Relaxed crystal structures

Al2Si2O5(OH)4 (Cc), relaxed in r2SCAN+rVV10:
{"group": "Cc", "cell": {"a": 8.837, "b": 5.125, "c": 14.429, "beta": 98.96}, "sites": [["Al", "4a", 0, 0.0771, 0], ["Al", "4a", 0.1638, 0.4172, 0.5001], ["H", "4a", 0.0525, 0.4032, 0.1331], ["H", "4a", 0.2616, 0.0188, 0.5859], ["H", "4a", 0.3701, 0.4247, 0.1318], ["H", "4a", 0.4054, 0.1765, 0.9193], ["Si", "4a", 0.1009, 0.2414, 0.8079], ["Si", "4a", 0.2717, 0.2716, 0.3091], ["O", "4a", 0.0014, 0.2311, 0.4253], ["O", "4a", 0.0345, 0.3928, 0.0655], ["O", "4a", 0.1171, 0.2704, 0.9202], ["O", "4a", 0.1484, 0.5135, 0.7617], ["O", "4a", 0.1648, 0.1049, 0.5673], ["O", "4a", 0.21, -0.0153, 0.278], ["O", "4a", 0.3097, 0.3055, 0.4211], ["O", "4a", 0.3483, 0.4545, 0.0651], ["O", "4a", 0.4247, 0.3168, 0.261]]}

MnAlO3(OH) (Pm), relaxed in r2SCAN+rVV10:
{"group": "Pm", "cell": {"a": 4.608, "b": 2.834, "c": 4.246, "beta": 91.33}, "sites": [["Mn", "1a", 0, 0, 0], ["Al", "1b", 0.5197, 0.5, 0.4758], ["O", "1a", 0.3575, 0, 0.7325], ["O", "1a", 0.6703, 0, 0.2496], ["O", "1b", 0.1784, 0.5, 0.2218], ["O", "1b", 0.841, 0.5, 0.7643], ["H", "1a", 0.4851, 0, 0.929]]}

Co2Mn3SiO10(OH)2 (Pm), relaxed in r2SCAN+rVV10:
{"group": "Pm", "cell": {"a": 13.583, "b": 2.794, "c": 4.209, "beta": 91.27}, "sites": [["Mn", "1a", 0, 0, 0], ["Mn", "1a", 0.3411, 0, -0.0109], ["Mn", "1a", 0.6828, 0, -0.0237], ["Co", "1b", 0.1759, 0.5, 0.4774], ["Co", "1b", 0.5158, 0.5, 0.4716], ["Si", "1b", 0.8415, 0.5, 0.4871], ["O", "1a", 0.1214, 0, 0.7307], ["O", "1a", 0.2255, 0, 0.234], ["O", "1b", 0.0614, 0.5, 0.2162], ["O", "1b", 0.2872, 0.5, 0.7481], ["O", "1a", 0.4626, 0, 0.7273], ["O", "1a", 0.5665, 0, 0.2294], ["O", "1b", 0.4001, 0.5, 0.2144], ["O", "1b", 0.626, 0.5, 0.7466], ["O", "1a", 0.7893, 0, 0.6856], ["O", "1a", 0.8971, 0, 0.2856], ["O", "1b", 0.7426, 0.5, 0.2055], ["O", "1b", 0.9433, 0.5, 0.7649], ["H", "1a", 0.1658, 0, 0.9319], ["H", "1a", 0.5073, 0, 0.9293]]}

Co2Mn3SiO10(OH)2 (P2/m), relaxed in r2SCAN+rVV10:
{"group": "P2/m", "cell": {"a": 13.628, "b": 2.792, "c": 4.189, "beta": 90.96}, "sites": [["Si", "1a", 0, 0, 0], ["Co", "2n", 0.1603, 0.5, 0.507], ["Mn", "2m", 0.3344, 0, -0.0116], ["Mn", "1h", 0.5, 0.5, 0.5], ["O", "2n", 0.0514, 0.5, 0.2167], ["O", "2m", 0.1087, 0, 0.7543], ["O", "2m", 0.2143, 0, 0.2514], ["O", "2n", 0.2751, 0.5, 0.7653], ["O", "2n", 0.389, 0.5, 0.2243], ["O", "2m", 0.4437, 0, 0.7248], ["H", "2m", 0.1701, 0, 0.047]]}

Mn3Al2SiO10(OH)2 (P2/m), relaxed in r2SCAN+rVV10:
{"group": "P2/m", "cell": {"a": 13.56, "b": 2.8, "c": 4.238, "beta": 90.79}, "sites": [["Si", "1a", 0, 0, 0], ["Al", "2n", 0.1549, 0.5, 0.5173], ["Mn", "2m", 0.3348, 0, -0.0105], ["Mn", "1h", 0.5, 0.5, 0.5], ["O", "2n", 0.0532, 0.5, 0.2158], ["O", "2m", 0.1066, 0, 0.7503], ["O", "2m", 0.2158, 0, 0.2601], ["O", "2n", 0.2749, 0.5, 0.7694], ["O", "2n", 0.3904, 0.5, 0.2207], ["O", "2m", 0.4431, 0, 0.7214], ["H", "2m", 0.1722, 0, 0.0642]]}

Mn3Al2SiO10(OH)2 (Pm), relaxed in r2SCAN+rVV10:
{"group": "Pm", "cell": {"a": 13.55, "b": 2.804, "c": 4.245, "beta": 91.06}, "sites": [["Mn", "1a", 0, 0, 0], ["Mn", "1a", 0.3419, 0, -0.0108], ["Mn", "1a", 0.6843, 0, -0.0211], ["Al", "1b", 0.1788, 0.5, 0.4678], ["Al", "1b", 0.519, 0.5, 0.4625], ["Si", "1b", 0.8422, 0.5, 0.4881], ["O", "1a", 0.1215, 0, 0.724], ["O", "1a", 0.2286, 0, 0.2383], ["O", "1b", 0.0624, 0.5, 0.2131], ["O", "1b", 0.2873, 0.5, 0.7527], ["O", "1a", 0.4634, 0, 0.7237], ["O", "1a", 0.5706, 0, 0.238], ["O", "1b", 0.4018, 0.5, 0.2128], ["O", "1b", 0.6268, 0.5, 0.7538], ["O", "1a", 0.7897, 0, 0.684], ["O", "1a", 0.899, 0, 0.2895], ["O", "1b", 0.7452, 0.5, 0.204], ["O", "1b", 0.9431, 0.5, 0.7684], ["H", "1a", 0.1651, 0, 0.9201], ["H", "1a", 0.5074, 0, 0.9193]]}

Co3Mn4SiO13(OH)3 (P1), relaxed in r2SCAN+rVV10:
{"group": "P1", "cell": {"a": 4.549, "b": 5.047, "c": 9.413, "alpha": 97.48, "beta": 90.66, "gamma": 90.69}, "sites": [["Mn", "1a", 0, 0, 0], ["Mn", "1a", -0.0113, 0.2569, 0.7546], ["Mn", "1a", -0.0126, 0.5094, 0.503], ["Mn", "1a", 0.0098, 0.7439, 0.2455], ["Si", "1a", 0.499, 0.5007, -0.0001], ["Co", "1a", 0.4976, 0.7465, 0.7547], ["Co", "1a", 0.5006, -0.0018, 0.5007], ["Co", "1a", 0.5024, 0.2545, 0.2442], ["O", "1a", 0.3477, 0.5561, 0.1754], ["O", "1a", 0.3336, 0.7778, 0.9383], ["O", "1a", 0.3459, 0.0601, 0.6882], ["O", "1a", 0.3465, 0.3115, 0.4355], ["O", "1a", 0.6648, 0.2234, 0.0618], ["O", "1a", 0.6508, 0.4448, 0.8246], ["O", "1a", 0.6481, 0.6922, 0.5658], ["O", "1a", 0.6529, 0.9409, 0.3121], ["O", "1a", 0.1823, 0.2958, 0.9336], ["O", "1a", 0.1621, 0.5487, 0.6841], ["O", "1a", 0.1659, 0.7996, 0.4313], ["O", "1a", 0.1666, 0.0491, 0.1834], ["O", "1a", 0.8164, 0.7052, 0.0665], ["O", "1a", 0.8322, 0.9523, 0.8172], ["O", "1a", 0.83, 0.2035, 0.5694], ["O", "1a", 0.8335, 0.454, 0.3167], ["H", "1a", 0.4765, 0.2066, 0.7403], ["H", "1a", 0.4763, 0.463, 0.4871], ["H", "1a", 0.5224, 0.7946, 0.2598]]}

CoMnO3(OH) (Pc), relaxed in r2SCAN+rVV10:
{"group": "Pc", "cell": {"a": 4.174, "b": 5.395, "c": 4.828, "beta": 89.12}, "sites": [["Mn", "2a", 0, 0.1219, 0.25], ["Co", "2a", 0.5112, 0.6404, 0.2599], ["O", "2a", 0.2538, 0.3921, 0.4326], ["O", "2a", 0.7572, 0.3894, 0.0839], ["O", "2a", 0.2452, 0.1146, 0.9266], ["O", "2a", 0.7637, 0.1173, 0.5816], ["H", "2a", 0.0477, 0.4871, 0.4998]]}

Co2MnO5(OH) (Pmn21), relaxed in r2SCAN+rVV10:
{"group": "Pmn2_1", "cell": {"a": 8.462, "b": 4.13, "c": 4.53}, "sites": [["Mn", "2a", 0, 0.2395, 0.995], ["Co", "4b", 0.3285, 0.2495, 0.0077], ["O", "2a", 0, 0.5008, 0.3549], ["O", "2a", 0, 0.9911, 0.6542], ["O", "4b", 0.3357, 0.5172, 0.3382], ["O", "4b", 0.3356, 0.9874, 0.6705], ["H", "2a", 0, 0.2954, 0.4847]]}

Co2MnO5(OH) (Pmn21), relaxed in r2SCAN:
{"group": "Pmn2_1", "cell": {"a": 8.496, "b": 4.165, "c": 4.529}, "sites": [["Mn", "2a", 0, 0.238, 0.995], ["Co", "4b", 0.3282, 0.2494, 0.0091], ["O", "2a", 0, 0.5026, 0.3546], ["O", "2a", 0, 0.9886, 0.6569], ["O", "4b", 0.3357, 0.5197, 0.3375], ["O", "4b", 0.3355, 0.9848, 0.6737], ["H", "2a", 0, 0.3021, 0.4841]]}

Co2MnO5(OH) (Cm), relaxed in r2SCAN+rVV10:
{"group": "Cm", "cell": {"a": 13.678, "b": 2.825, "c": 4.265, "beta": 90.45}, "sites": [["Co", "2a", 0.9094, 0, 0.023], ["Co", "2a", 0.5936, 0, 1.0199], ["Mn", "2a", 0.2535, 0, 0.5202], ["O", "2a", 0.0325, 0, 0.2481], ["O", "2a", 0.4732, 0, 0.8185], ["O", "2a", 0.1367, 0, 0.7788], ["O", "2a", 0.3611, 0, 0.2542], ["O", "2a", 0.806, 0, 0.7504], ["O", "2a", 0.698, 0, 0.2921], ["H", "2a", 0.0439, 0, 0.4778]]}
